Relaxed point defects in Ba3LaIr2O9 (P63/mmc)

Each is one defect in a periodic cell, named by the atoms that it adds and removes. Nearby atoms may have rearranged, and its site needn't be the most stable one. Unless it was free, the lattice is the bulk crystal's, which may come from another functional.

One O vacancy (Ba18Ir12La6O53), relaxed in PBEsol:
89
Lattice="-8.8312 -5.0987 0 8.8312 -5.0987 0 0 0 15.0816" pbc="T T T"
La -2.903 -5.118 0.012
La 2.903 -5.118 0.012
O -1.561 -9.288 1.447
O 1.561 -9.288 1.447
O -2.942 -6.941 1.418
O 2.942 -6.941 1.418
O -4.517 -4.228 1.421
O 4.517 -4.228 1.421
O 0 -1.798 1.419
O -1.362 -4.191 1.455
O 1.362 -4.191 1.455
Ba -5.894 -6.788 1.593
Ba 5.894 -6.788 1.593
Ba 0 -6.79 1.732
Ir -5.876 -3.419 2.542
Ir 5.876 -3.419 2.542
Ir 0 -3.364 2.559
Ba 0 -10.185 3.77
O -1.546 -7.692 3.771
O 1.546 -7.692 3.771
Ba -2.96 -5.066 3.778
Ba 2.96 -5.066 3.778
O -5.881 -5.026 3.819
O 0 -4.97 3.831
O 5.881 -5.026 3.819
O -4.437 -2.626 3.756
O 4.437 -2.626 3.756
O -1.407 -2.531 3.786
O 1.407 -2.531 3.786
Ir -2.969 -8.463 5.022
Ir 2.969 -8.463 5.022
Ir 0 -3.323 5.044
Ba -5.891 -6.772 5.937
Ba 5.891 -6.772 5.937
Ba 0 -6.749 5.933
O -3.017 -6.8 6
O 3.017 -6.8 6
O 0 -1.693 6.135
O -1.586 -9.184 6.191
O 1.586 -9.184 6.191
O -4.504 -4.107 6.196
O -1.366 -4.109 6.168
O 1.366 -4.109 6.168
O 4.504 -4.107 6.196
La -2.905 -5.119 7.548
La 2.905 -5.119 7.548
La 0 -10.121 7.566
O -1.306 -6.584 8.525
O 1.306 -6.584 8.525
O -4.506 -6.072 8.941
O 4.506 -6.072 8.941
O -7.282 -5.942 9.004
O 7.282 -5.942 9.004
Ba -5.712 -3.467 9.146
Ba 5.712 -3.467 9.146
O -2.846 -3.352 9.058
O 2.846 -3.352 9.058
Ba 0 -3.281 9.301
Ir 0 -7.126 9.797
Ir -5.895 -6.789 10.105
Ir 5.895 -6.789 10.105
O -1.334 -7.679 11.165
O 1.334 -7.679 11.165
O -5.842 -5.154 11.336
O 5.842 -5.154 11.336
O -4.362 -2.52 11.33
O 4.362 -2.52 11.33
Ba -2.9 -5.058 11.408
Ba 2.9 -5.058 11.408
O 0 -4.971 11.432
O -1.51 -2.433 11.364
O 1.51 -2.433 11.364
Ba 0 -0.032 11.42
Ir 0 -6.747 12.366
Ir -5.865 -6.783 12.576
Ir 5.865 -6.783 12.576
Ba -2.936 -8.499 13.476
Ba 2.936 -8.499 13.476
O 0 -8.399 13.493
O -1.373 -6.015 13.536
O 1.373 -6.015 13.536
Ba 0 -3.396 13.521
O -7.217 -5.977 13.706
O -4.471 -6.025 13.675
O 4.471 -6.025 13.675
O 7.217 -5.977 13.706
O -2.945 -3.283 13.677
O 2.945 -3.283 13.677
La 0 -10.144 15.07
